Relaxed structures from a DFT study of gaseous [CuI]2; name: copper monoiodide dimer

They can include metastable forms and fragments. An ion may have rearranged or come apart. Learned potentials proposed many of the starting structures.

The neutral form of (CuI)2 (2 Cu and 2 I atoms, singlet), relaxed in ωB97X-D3(BJ):
4
pbc="F F F"
Cu -0.893 0.416 -0.71
I 0.344 2.038 0.762
Cu 0.887 -0.418 0.716
I -0.339 -2.037 -0.768

The cation of (CuI)2 (2 Cu and 2 I atoms, charge +1, doublet), relaxed in ωB97X-D3(BJ):
4
pbc="F F F"
Cu -0.949 0.421 -0.918
I 0.156 1.891 0.727
Cu 1.119 -0.379 0.723
I -0.326 -1.934 -0.533

The anion of (CuI)2 (2 Cu and 2 I atoms, charge -1, doublet), relaxed in ωB97X-D3(BJ):
4
pbc="F F F"
Cu -1.891 0.64 -0.4
I -0.228 1.814 1.214
Cu 0.491 -0.25 0.044
I 1.629 -2.204 -0.859
